Relaxed structures: I-4 Ni3P(100) on Fm-3m CsH(100)

1 cell of Ni3P(100) on 2 of CsH(100), with [001] along [011]; the film is strained by +3.4% and +1.0% in the plane and −2.5% along its normal. The learned potential PET-MAD placed the film on the substrate, for up to three pairs of terminations. DFT then relaxed up to 6 Å on each side of the interface, with the rest of the substrate held and the rest of the film rigid, and the same atoms of each slab alone.

The interface (12 Cs, 12 H, 36 Ni and 12 P atoms), relaxed in r2SCAN+rVV10:
72
Lattice="4.4652 0 0 0 8.9303 0 0 0 43.2" pbc="T T F"
Cs 2.232 2.231 6.537
Cs 2.232 6.696 6.537
H 4.46 4.459 6.602
H 4.46 8.924 6.602
Cs 0.012 0.009 9.691
H 2.224 2.231 9.677
Cs 0.012 4.474 9.691
H 2.224 6.696 9.677
H 0 0 12.857
Cs 2.233 2.233 12.857
H 0 4.465 12.857
Cs 2.233 6.698 12.857
Cs 0 0 16.014
H 2.233 2.233 16.014
Cs 0 4.465 16.014
H 2.233 6.698 16.014
H 4.457 4.489 19.1
Cs 2.198 6.721 19.063
H 4.449 8.889 19.196
Cs 2.224 2.23 19.41
Cs 4.193 5.022 22.232
Cs 0.103 8.926 22.617
H 2.458 2.228 22.825
H 1.955 6.708 23.381
Ni 2.487 2.437 24.401
P 0.245 3.005 24.758
Ni 1.723 6.44 24.92
Ni 3.717 4.895 25.333
Ni 0.429 0.95 25.474
Ni 3.657 7.619 25.683
P 2.627 0.692 25.88
Ni 1.505 4.14 26.111
Ni 3.597 2.618 26.648
P 0.449 6.138 26.631
Ni 1.41 8.178 27.014
Ni 2.643 5.985 27.329
Ni 1.377 1.921 27.567
Ni 3.678 0.208 27.796
P 2.454 3.779 28.1
Ni 0.151 4.481 28.209
Ni 0.166 6.894 28.764
P 2.447 7.578 28.904
Ni 3.708 2.216 29.167
Ni 1.366 0.477 29.454
Ni 2.639 5.382 29.696
Ni 1.403 3.178 29.931
P 0.376 5.252 30.346
Ni 3.661 8.636 30.38
P 2.608 1.631 30.94
Ni 1.428 7.176 30.904
Ni 3.636 3.704 31.355
Ni 0.399 1.502 31.604
Ni 3.602 6.395 31.848
Ni 1.493 4.68 32.104
P 0.201 8.227 32.398
Ni 2.395 8.904 32.536
Ni 2.386 2.397 33.035
P 0.22 3.119 33.198
Ni 1.424 6.647 33.51
Ni 3.683 5.002 33.78
Ni 0.384 0.919 33.943
Ni 3.621 7.632 34.309
P 2.582 0.776 34.627
Ni 1.485 4.218 34.581
Ni 3.653 2.723 35.153
P 0.384 6.227 35.445
Ni 1.418 8.187 35.609
Ni 2.619 5.924 35.938
Ni 1.411 1.979 36.023
Ni 3.864 0.442 36.218
P 2.44 3.832 36.646
Ni 0.183 4.43 36.612

The strained slab of I-4 Ni3P(100) alone (36 Ni and 12 P atoms), relaxed in r2SCAN+rVV10:
48
Lattice="4.4652 0 0 0 8.9303 0 0 0 25.6" pbc="T T F"
Ni 2.421 2.448 6.824
P 0.191 3.064 6.799
Ni 1.595 6.453 7.21
Ni 3.631 4.924 7.409
Ni 0.357 0.972 7.485
Ni 3.617 7.61 7.834
P 2.595 0.661 8
Ni 1.418 4.155 8.274
P 0.341 6.099 8.819
Ni 3.713 2.661 8.861
Ni 1.375 8.17 9.139
Ni 2.616 5.964 9.498
Ni 1.437 1.875 9.628
Ni 3.651 0.22 9.928
P 2.445 3.756 10.248
Ni 0.14 4.485 10.393
Ni 0.147 6.911 10.918
P 2.423 7.589 11.049
Ni 3.719 2.197 11.335
Ni 1.355 0.496 11.584
Ni 2.624 5.381 11.856
Ni 1.394 3.18 12.084
P 0.366 5.254 12.499
Ni 3.651 8.638 12.533
P 2.599 1.632 13.093
Ni 1.419 7.178 13.057
Ni 3.627 3.705 13.508
Ni 0.39 1.504 13.757
Ni 3.593 6.397 14.001
Ni 1.484 4.681 14.256
P 0.192 8.228 14.551
Ni 2.385 8.905 14.689
Ni 2.377 2.399 15.188
P 0.211 3.121 15.351
Ni 1.415 6.649 15.663
Ni 3.674 5.004 15.932
Ni 0.374 0.92 16.096
Ni 3.611 7.634 16.462
Ni 1.476 4.219 16.734
P 2.573 0.778 16.78
Ni 3.644 2.725 17.306
P 0.375 6.229 17.598
Ni 1.409 8.188 17.762
Ni 2.61 5.925 18.09
Ni 1.401 1.981 18.176
Ni 3.855 0.444 18.371
P 2.431 3.834 18.799
Ni 0.174 4.431 18.765

The interface (12 Cs, 12 H, 36 Ni and 12 P atoms), relaxed in r2SCAN+rVV10:
72
Lattice="4.4652 0 0 0 8.9303 0 0 0 44.8" pbc="T T F"
Cs 2.232 2.231 6.929
Cs 2.232 6.696 6.929
H 4.46 4.459 6.994
H 4.46 8.924 6.994
Cs 0.012 0.009 10.084
H 2.224 2.231 10.07
Cs 0.012 4.474 10.084
H 2.224 6.696 10.07
H 0 0 13.249
Cs 2.233 2.233 13.249
H 0 4.465 13.249
Cs 2.233 6.698 13.249
Cs 0 0 16.407
H 2.233 2.233 16.407
Cs 0 4.465 16.407
H 2.233 6.698 16.407
Cs 2.221 6.67 19.48
Cs 2.223 2.283 19.575
H 4.452 4.562 19.598
H 4.453 8.85 19.613
H 2.219 2.318 22.491
Cs 0.134 0.225 22.863
Cs 4.356 4.153 23.474
H 1.949 7.739 24.848
Ni 2.755 8.829 25.781
P 4.067 1.588 26.012
Ni 0.976 7.03 25.963
Ni 1.738 2.242 26.274
Ni 1.894 4.822 26.751
P 4.113 5.487 26.75
Ni 0.765 0.102 27.181
Ni 4.156 3.36 27.375
Ni 3.011 7.244 27.467
Ni 3.05 1.139 27.991
P 1.967 3.204 28.237
Ni 0.786 6.522 28.402
Ni 3.079 5.061 28.885
P 4.173 8.452 28.941
Ni 0.76 1.689 29.287
Ni 1.951 8.386 29.563
Ni 0.753 4.287 29.752
Ni 3.023 2.613 30.092
P 1.801 6.151 30.335
Ni 3.935 6.861 30.503
Ni 3.971 0.351 31.02
P 1.795 1.036 31.166
Ni 3.051 4.628 31.413
Ni 0.721 2.888 31.708
Ni 1.98 7.787 31.944
Ni 0.751 5.585 32.191
Ni 3.009 2.112 32.64
P 4.189 7.658 32.606
Ni 0.773 0.664 33.145
P 1.955 4.015 33.191
Ni 3.008 6.105 33.601
Ni 4.198 3.898 33.85
Ni 2.966 8.849 34.063
Ni 0.848 7.059 34.325
P 4.056 1.749 34.659
Ni 1.755 2.401 34.825
Ni 1.679 4.811 35.261
P 4.031 5.5 35.466
Ni 0.806 0.101 35.641
Ni 2.992 7.372 35.928
Ni 4.241 3.386 36.282
Ni 3.078 1.155 36.52
Ni 0.774 6.655 36.812
P 2.071 3.253 37.004
Ni 2.849 5.287 37.281
Ni 0.865 1.564 37.536
P 4.234 8.455 37.596
Ni 2.044 8.366 37.868

The strained slab of I-4 Ni3P(100) alone (36 Ni and 12 P atoms), relaxed in r2SCAN+rVV10:
48
Lattice="4.4652 0 0 0 8.9303 0 0 0 25.6" pbc="T T F"
Ni 2.968 8.842 6.789
P 4.174 1.614 6.931
Ni 0.704 7.096 6.988
Ni 1.823 2.259 7.198
Ni 1.803 4.859 7.719
P 4.008 5.466 7.668
Ni 0.872 0.151 8.135
Ni 4.176 3.358 8.303
Ni 2.913 7.225 8.398
Ni 3.097 1.152 8.934
P 1.97 3.202 9.169
Ni 0.738 6.521 9.342
Ni 3.07 5.052 9.816
P 4.179 8.446 9.856
Ni 0.773 1.692 10.234
Ni 1.958 8.38 10.492
Ni 0.746 4.287 10.687
Ni 3.034 2.603 11.025
P 1.792 6.147 11.261
Ni 3.925 6.855 11.439
Ni 3.975 0.345 11.951
P 1.799 1.03 12.097
Ni 3.055 4.622 12.344
Ni 0.725 2.882 12.639
Ni 1.983 7.781 12.875
Ni 0.755 5.579 13.122
P 4.192 7.652 13.538
Ni 3.012 2.106 13.571
Ni 0.777 0.657 14.076
P 1.958 4.009 14.123
Ni 3.011 6.099 14.532
Ni 4.202 3.892 14.781
Ni 2.969 8.843 14.994
Ni 0.852 7.053 15.257
P 4.059 1.743 15.59
Ni 1.758 2.395 15.756
Ni 1.682 4.805 16.192
P 4.034 5.494 16.397
Ni 0.809 0.095 16.572
Ni 2.996 7.366 16.859
Ni 4.245 3.38 17.213
Ni 3.081 1.149 17.451
Ni 0.777 6.649 17.744
P 2.074 3.247 17.935
Ni 2.853 5.281 18.212
Ni 0.868 1.558 18.467
P 4.238 8.449 18.527
Ni 2.048 8.36 18.799

The interface (12 Cs, 12 H, 36 Ni and 12 P atoms), relaxed in r2SCAN+rVV10:
72
Lattice="4.4652 0 0 0 8.9303 0 0 0 44.8" pbc="T T F"
Cs 2.232 2.231 7.162
H 4.46 4.459 7.227
Cs 2.232 6.696 7.162
H 4.46 8.924 7.227
Cs 0.012 0.009 10.317
H 2.224 2.231 10.303
Cs 0.012 4.474 10.317
H 2.224 6.696 10.303
H 0 0 13.482
Cs 2.233 2.233 13.482
H 0 4.465 13.482
Cs 2.233 6.698 13.482
Cs 0 0 16.64
H 2.233 2.233 16.64
Cs 0 4.465 16.64
H 2.233 6.698 16.64
Cs 2.291 2.316 19.759
H 0.053 4.594 19.792
Cs 2.283 6.719 19.779
H 0.057 8.901 19.829
H 2.308 2.449 22.625
Cs 0.158 0.529 23.079
Cs 4.391 4.396 23.374
H 2.3 6.209 24.636
Ni 2.602 7.53 25.524
Ni 1.493 5.456 25.866
P 0.315 7.501 25.968
Ni 3.362 1.701 26.227
P 2.584 3.718 26.504
Ni 1.317 0.375 26.66
Ni 3.656 5.853 27.01
Ni 0.334 3.651 27.197
Ni 3.509 8.555 27.537
Ni 1.369 6.895 27.878
P 0.096 1.51 28.037
Ni 2.195 2.21 28.265
Ni 2.319 4.619 28.679
P 0.145 5.276 28.864
Ni 1.373 8.897 29.169
Ni 3.503 7.112 29.436
Ni 0.256 3.13 29.64
Ni 3.536 0.91 29.898
P 2.482 3.008 30.325
Ni 1.319 6.368 30.37
Ni 3.542 4.91 30.873
P 0.256 8.295 30.909
Ni 1.285 1.438 31.324
Ni 2.513 8.166 31.573
Ni 1.254 4.132 31.81
Ni 3.585 2.395 32.1
P 2.324 5.986 32.349
Ni 0.038 6.671 32.496
Ni 4.463 0.16 33.002
P 2.322 0.856 33.182
Ni 3.567 4.403 33.425
Ni 1.272 2.726 33.745
Ni 2.476 7.573 33.943
Ni 1.304 5.318 34.211
Ni 3.585 1.96 34.615
P 0.239 7.503 34.587
Ni 1.261 0.503 35.095
P 2.496 3.806 35.261
Ni 3.614 5.872 35.493
Ni 0.236 3.657 36.128
Ni 3.446 8.726 36.052
Ni 1.388 6.861 36.31
Ni 2.336 2.164 36.731
P 0.077 1.545 36.771
Ni 2.35 4.739 37.229
Ni 1.282 8.866 37.445
P 0.235 5.394 37.507
Ni 3.439 7.064 37.645

The strained slab of I-4 Ni3P(100) alone (36 Ni and 12 P atoms), relaxed in r2SCAN+rVV10:
48
Lattice="4.4652 0 0 0 8.9303 0 0 0 25.6" pbc="T T F"
Ni 2.582 7.574 6.753
Ni 1.419 5.458 7.108
P 0.299 7.503 7.064
Ni 3.369 1.721 7.377
P 2.596 3.757 7.645
Ni 1.295 0.364 7.838
Ni 3.62 5.855 8.132
Ni 0.311 3.653 8.384
Ni 3.505 8.573 8.719
Ni 1.349 6.904 9.018
P 0.088 1.515 9.194
Ni 2.201 2.222 9.399
Ni 2.299 4.628 9.846
P 0.129 5.279 10.011
Ni 1.372 8.892 10.326
Ni 3.491 7.107 10.587
Ni 0.263 3.125 10.807
Ni 3.525 0.917 11.061
P 2.48 3.004 11.476
Ni 1.31 6.369 11.522
Ni 3.537 4.907 12.027
P 0.251 8.292 12.063
Ni 1.28 1.434 12.478
Ni 2.508 8.163 12.726
Ni 1.25 4.129 12.963
Ni 3.579 2.391 13.254
P 2.319 5.982 13.503
Ni 0.033 6.667 13.649
Ni 4.458 0.156 14.155
P 2.317 0.853 14.336
Ni 3.562 4.399 14.579
Ni 1.267 2.723 14.899
Ni 2.471 7.57 15.097
Ni 1.299 5.315 15.365
P 0.234 7.5 15.741
Ni 3.58 1.956 15.768
Ni 1.256 0.5 16.248
P 2.491 3.803 16.415
Ni 3.609 5.869 16.646
Ni 3.441 8.723 17.205
Ni 0.231 3.653 17.282
Ni 1.383 6.857 17.463
P 0.072 1.542 17.925
Ni 2.331 2.161 17.884
Ni 2.345 4.736 18.383
Ni 1.276 8.862 18.599
P 0.23 5.391 18.66
Ni 3.434 7.061 18.799
